Relaxed structures: Fdd2 TiP2S6(110) on I41/a CaMoO4(112)

1 cell of TiP2S6(110) on 3 of CaMoO4(112), with [1-10] along [11-1]; the film is strained by +4.9% and +0.4% in the plane and −1.6% along its normal. The learned potential PET-MAD placed the film on the substrate, for up to three pairs of terminations. DFT then relaxed up to 6 Å on each side of the interface, with the rest of the substrate held and the rest of the film rigid, and the same atoms of each slab alone.

The interface (36 Ca, 36 Mo, 144 O, 24 P, 72 S and 12 Ti atoms), relaxed in r2SCAN+rVV10:
324
Lattice="6.7466 0 0 0 22.1007 0 0 0 51.84" pbc="T T F"
O 0.285 5.672 6.538
O 0.285 13.039 6.538
O 0.285 20.406 6.538
O 3.98 5.946 7.417
O 3.98 13.313 7.417
O 3.98 20.68 7.417
O 1.812 0.418 7.628
O 1.812 7.785 7.628
O 1.812 15.152 7.628
O 4.414 1.514 7.824
O 4.414 8.88 7.824
O 4.414 16.247 7.824
Mo 3.428 0.049 8.203
Mo 0.093 5.457 8.203
Mo 3.428 7.415 8.203
Mo 0.093 12.824 8.203
Mo 3.428 14.782 8.203
Mo 0.093 20.191 8.203
Ca 6.725 1.691 8.395
Ca 3.581 3.761 8.356
O 5.882 3.93 8.382
Ca 6.725 9.057 8.395
Ca 3.581 11.128 8.356
O 5.882 11.297 8.382
Ca 6.725 16.424 8.395
Ca 3.581 18.495 8.356
O 5.882 18.664 8.382
O 1.693 5.052 8.907
O 1.693 12.418 8.907
O 1.693 19.785 8.907
O 6.147 6.93 9.005
O 6.147 14.297 9.005
O 6.147 21.664 9.005
O 2.087 2.25 9.583
O 2.087 9.617 9.583
O 2.087 16.983 9.583
O 3.428 7.096 9.975
O 3.428 14.463 9.975
O 3.428 21.83 9.975
O 6.048 2.196 10.555
O 3.881 4.05 10.649
O 6.048 9.562 10.555
O 3.881 11.417 10.649
O 6.048 16.929 10.555
O 3.881 18.784 10.649
O 6.459 5.115 11.082
O 6.459 12.482 11.082
O 6.459 19.849 11.082
Mo 2.087 1.847 11.318
Ca 2.083 5.545 11.299
Ca 5.431 7.329 11.316
Mo 2.087 9.214 11.318
Ca 2.083 12.912 11.299
Ca 5.431 14.696 11.316
Mo 2.087 16.581 11.318
Ca 2.083 20.279 11.299
Ca 5.431 22.063 11.316
Mo 5.467 3.674 11.355
Mo 5.467 11.04 11.355
Mo 5.467 18.407 11.355
O 1.089 0.394 11.547
O 1.089 7.76 11.547
O 1.089 15.127 11.547
O 3.683 1.529 12.03
O 3.683 8.896 12.03
O 3.683 16.263 12.03
O 1.447 3.289 12.136
O 1.447 10.656 12.136
O 1.447 18.023 12.136
O 4.102 5.852 12.68
O 4.102 13.219 12.68
O 4.102 20.586 12.68
O 5.434 3.356 13.093
O 5.434 10.723 13.093
O 5.434 18.09 13.093
O 1.346 5.91 13.627
O 1.346 13.276 13.627
O 1.346 20.643 13.627
O 5.854 0.327 13.737
O 5.854 7.694 13.737
O 5.854 15.061 13.737
O 1.703 1.457 14.175
O 1.703 8.824 14.175
O 1.703 16.191 14.175
Mo 0.714 0 14.43
Ca 4.087 1.842 14.43
Ca 0.714 3.683 14.43
Mo 4.087 5.525 14.43
Mo 0.714 7.367 14.43
Ca 4.087 9.209 14.43
Ca 0.714 11.05 14.43
Mo 4.087 12.892 14.43
Mo 0.714 14.734 14.43
Ca 4.087 16.576 14.43
Ca 0.714 18.417 14.43
Mo 4.087 20.259 14.43
O 3.097 4.068 14.684
O 3.097 11.435 14.684
O 3.097 18.802 14.684
O 5.693 5.198 15.122
O 5.693 12.565 15.122
O 5.693 19.932 15.122
O 3.455 6.982 15.232
O 3.455 14.349 15.232
O 3.455 21.716 15.232
O 6.113 2.169 15.766
O 6.113 9.536 15.766
O 6.113 16.903 15.766
O 0.698 7.04 16.179
O 0.698 14.407 16.179
O 0.698 21.773 16.179
O 3.357 2.226 16.713
O 3.357 9.593 16.713
O 3.357 16.96 16.713
O 1.118 4.011 16.823
O 1.118 11.377 16.823
O 1.118 18.744 16.823
O 3.714 5.141 17.261
O 3.714 12.508 17.261
O 3.714 19.875 17.261
Ca 2.724 0 17.516
Mo 6.098 1.842 17.516
Mo 2.724 3.683 17.516
Ca 6.098 5.525 17.516
Ca 2.724 7.367 17.516
Mo 6.098 9.209 17.516
Mo 2.724 11.05 17.516
Ca 6.098 12.892 17.516
Ca 2.724 14.734 17.516
Mo 6.098 16.576 17.516
Mo 2.724 18.417 17.516
Ca 6.098 20.259 17.516
O 5.108 0.384 17.77
O 5.108 7.751 17.77
O 5.108 15.118 17.77
O 0.958 1.514 18.208
O 0.958 8.881 18.208
O 0.958 16.248 18.208
O 5.465 3.299 18.318
O 5.465 10.666 18.318
O 5.465 18.033 18.318
O 1.377 5.852 18.852
O 1.377 13.219 18.852
O 1.377 20.586 18.852
O 2.709 3.356 19.265
O 2.709 10.723 19.265
O 2.709 18.09 19.265
O 5.351 5.878 19.802
O 5.385 13.285 19.78
O 5.381 20.693 19.844
O 3.147 0.376 19.939
O 3.097 7.546 19.903
O 3.151 15.08 19.89
O 5.737 8.729 20.333
O 5.729 16.22 20.347
O 5.727 1.479 20.413
Ca 1.383 9.187 20.54
Ca 1.39 1.89 20.623
Ca 4.738 3.683 20.606
Mo 1.373 5.478 20.59
Mo 4.71 7.32 20.629
Ca 4.738 11.059 20.602
Mo 1.344 12.916 20.604
Mo 4.753 14.747 20.581
Ca 1.38 16.601 20.625
Ca 4.737 18.398 20.63
Mo 1.355 20.297 20.598
Mo 4.733 0.025 20.658
O 0.373 11.432 20.827
O 0.349 4.054 20.876
O 0.381 18.855 20.866
O 2.964 12.58 21.235
O 0.739 14.425 21.337
O 2.967 19.979 21.267
O 2.922 5.069 21.389
O 0.769 21.798 21.392
O 0.755 6.869 21.471
O 3.465 9.359 21.747
O 3.355 16.978 21.901
O 3.425 2.197 22.057
O 4.735 14.392 22.314
O 4.753 6.87 22.36
O 4.727 21.8 22.418
O 0.669 9.509 22.698
O 5.171 11.476 22.924
O 0.658 17.019 22.929
O 5.151 18.986 22.986
O 0.631 2.314 23.056
O 1.018 12.633 23.241
O 5.142 4.109 23.438
Mo 0.1 11.083 23.442
Mo 3.356 9.107 23.524
O 0.962 20.008 23.507
Ca 0.119 0.056 23.559
Ca 0.055 7.539 23.646
Ca 3.311 12.893 23.633
Ca 0.094 14.836 23.602
Ca 3.249 20.148 23.596
Ca 3.208 5.475 23.694
Mo 3.394 16.615 23.666
Mo 6.715 18.485 23.725
Mo 3.505 1.788 23.801
O 0.863 5.067 23.823
O 2.383 7.62 23.909
O 2.435 15.144 23.999
O 2.499 0.343 24.134
Mo 6.695 3.59 24.067
O 5.057 16.361 24.147
O 4.951 8.833 24.175
O 2.742 10.589 24.196
O 5.172 1.543 24.409
O 2.813 18.052 24.507
O 2.827 3.162 24.645
O 0.086 10.781 25.099
O 6.524 18.345 25.4
O 0.046 3.358 25.922
S 5.036 13.834 25.865
S 1.905 12.696 26.468
S 5.308 7.417 26.627
S 2.014 5.518 26.692
S 4.707 10.668 26.662
S 2.05 8.903 26.82
P 3.814 12.57 26.78
Ti 0.676 3.719 27.632
P 1.789 7.216 27.855
Ti 4.061 9.158 28.2
P 6.37 7.047 28.291
S 2.743 3.109 28.715
S 6.561 1.868 28.969
S 6.19 5.118 29.049
P 4.127 12.697 28.959
S 6.078 13.106 29.32
S 6.628 19.851 29.338
S 2.568 21.906 29.253
S 2.896 7.303 29.511
S 2.957 18.582 29.48
S 5.992 8.506 29.609
S 6.394 16.478 29.601
P 1.729 1.607 29.652
S 3.442 10.892 29.715
S 3.084 14.283 29.666
P 6.213 18.274 30.535
Ti 5.142 14.745 30.83
Ti 1.763 20.22 30.863
P 4.078 18.287 31.141
P 1.867 1.71 31.944
S 0.443 14.377 32.108
S 3.895 16.488 32.077
S 0.574 18.587 32.211
S 0.295 10.956 32.339
S 3.69 19.909 32.303
S 3.816 2.007 32.365
S 4.273 13.059 32.42
S 1.05 21.996 32.447
S 4.401 8.855 32.477
S 0.77 7.532 32.573
S 0.899 3.323 32.683
S 4.205 5.439 32.706
P 6.22 12.763 32.844
P 4.032 7.252 33.649
Ti 2.96 3.732 33.936
Ti 6.334 9.245 33.937
P 1.889 7.252 34.227
P 6.44 12.76 35.038
S 5.016 3.326 35.201
S 1.721 5.438 35.17
S 5.147 7.537 35.304
S 1.516 8.858 35.397
S 4.868 22.006 35.432
S 2.099 2.008 35.513
S 5.622 10.946 35.541
S 1.642 13.057 35.459
S 2.227 19.905 35.571
S 5.342 18.582 35.667
S 5.472 14.374 35.777
S 2.031 16.49 35.8
P 4.046 1.713 35.937
P 1.857 18.302 36.742
Ti 0.786 14.783 37.029
Ti 4.16 20.296 37.03
P 6.462 18.303 37.321
P 4.266 1.71 38.131
S 2.841 14.377 38.294
S 6.293 16.488 38.264
S 2.973 18.587 38.398
S 2.694 10.956 38.525
S 6.089 19.909 38.49
S 6.215 2.007 38.552
S 6.671 13.059 38.606
S 3.448 21.996 38.634
S 0.053 8.855 38.664
S 3.168 7.532 38.76
S 3.297 3.323 38.87
S 6.603 5.439 38.893
P 1.872 12.763 39.031
P 6.42 7.236 39.826
Ti 1.994 9.198 40.099
Ti 5.375 3.683 40.179
P 4.277 7.22 40.428
P 1.856 12.768 41.269
S 0.663 3.323 41.405
S 4.106 5.438 41.376
S 0.797 7.55 41.476
S 1.361 17.617 41.506
S 4.702 19.899 41.534
S 3.872 8.81 41.616
S 0.399 22.084 41.567
S 4.463 2.098 41.739
S 4.61 16.466 41.667
S 1.221 10.92 41.762
S 0.54 14.239 41.793
S 3.647 13.478 41.922
P 6.403 1.782 42.286
Ti 2.454 15.572 42.255
P 4.418 18.261 42.653
P 2.256 18.183 43.234
Ti 6.359 20.53 43.185
S 1.836 19.948 44.102
S 5.571 18.422 44.276
S 2.285 16.465 44.399
P 6.716 1.724 44.524
S 5.55 21.941 44.681
S 1.86 1.373 44.783
S 5.682 3.134 45.326

The strained slab of Fdd2 TiP2S6(110) alone (24 P, 72 S and 12 Ti atoms), relaxed in r2SCAN+rVV10:
108
Lattice="6.7466 0 0 0 22.1007 0 0 0 33.6" pbc="T T F"
S 5.007 14.021 6.829
S 3.032 11.198 7.337
S 4.956 7.487 7.673
P 4.595 12.437 7.811
S 1.524 5.33 7.91
S 6.04 10.97 8.156
S 1.855 8.806 8.441
Ti 4.234 9.599 8.771
P 1.332 7.012 9.128
P 5.864 7.062 9.416
Ti 1.12 4.38 9.998
P 4.322 12.77 10.041
S 5.588 5.152 10.148
S 6.716 2.27 10.501
S 3.062 3.11 10.49
S 2.486 21.915 10.614
S 5.366 8.518 10.694
S 3.59 10.976 10.714
S 6.207 13.185 10.714
S 3.235 14.334 10.768
S 6.618 19.851 10.755
S 2.015 6.356 10.949
S 2.954 18.584 10.886
S 6.419 16.478 11.016
P 1.798 1.64 11.114
P 6.209 18.268 11.943
Ti 5.147 14.729 12.205
Ti 1.756 20.212 12.273
P 4.076 18.274 12.546
P 1.872 1.698 13.348
S 0.448 14.365 13.512
S 3.899 16.476 13.481
S 0.579 18.576 13.615
S 0.3 10.945 13.743
S 3.695 19.897 13.708
S 3.821 1.995 13.769
S 4.277 13.047 13.824
S 4.406 8.843 13.882
S 1.054 21.985 13.851
S 0.774 7.52 13.977
S 0.904 3.312 14.088
S 4.21 5.428 14.11
P 6.224 12.752 14.248
P 4.036 7.24 15.053
Ti 2.965 3.721 15.34
Ti 6.338 9.234 15.341
P 1.894 7.241 15.632
P 6.444 12.748 16.442
S 5.02 3.315 16.605
S 1.725 5.426 16.575
S 5.151 7.526 16.708
S 1.521 8.847 16.801
S 4.872 21.995 16.836
S 2.103 1.996 16.917
S 5.626 10.934 16.945
S 1.647 13.045 16.863
S 2.232 19.894 16.975
S 5.346 18.571 17.071
S 5.476 14.362 17.181
S 2.035 16.478 17.204
P 4.05 1.701 17.341
P 1.862 18.291 18.147
Ti 0.79 14.771 18.434
Ti 4.164 20.284 18.434
P 6.466 18.291 18.725
P 4.27 1.698 19.535
S 2.846 14.365 19.699
S 6.298 16.476 19.668
S 2.977 18.576 19.802
S 2.698 10.945 19.93
S 6.093 19.897 19.894
S 6.219 1.995 19.956
S 6.676 13.047 20.01
S 3.452 21.985 20.038
S 0.057 8.843 20.068
S 3.172 7.52 20.164
S 3.302 3.312 20.274
S 6.608 5.428 20.297
P 1.876 12.752 20.435
P 6.425 7.224 21.23
Ti 1.999 9.186 21.503
Ti 5.38 3.672 21.583
P 4.282 7.208 21.832
P 1.86 12.757 22.673
S 0.668 3.312 22.809
S 4.111 5.426 22.78
S 0.801 7.539 22.88
S 1.365 17.606 22.91
S 4.706 19.888 22.938
S 3.876 8.799 23.02
S 0.403 22.072 22.971
S 4.468 2.086 23.144
S 4.614 16.454 23.071
S 1.226 10.908 23.166
S 0.545 14.227 23.197
S 3.651 13.466 23.326
P 6.408 1.771 23.69
Ti 2.458 15.56 23.659
P 4.423 18.25 24.057
P 2.26 18.171 24.638
Ti 6.364 20.518 24.589
S 1.841 19.936 25.506
S 5.575 18.411 25.68
S 2.29 16.453 25.803
P 6.721 1.713 25.928
S 5.554 21.93 26.085
S 1.864 1.361 26.188
S 5.686 3.123 26.73
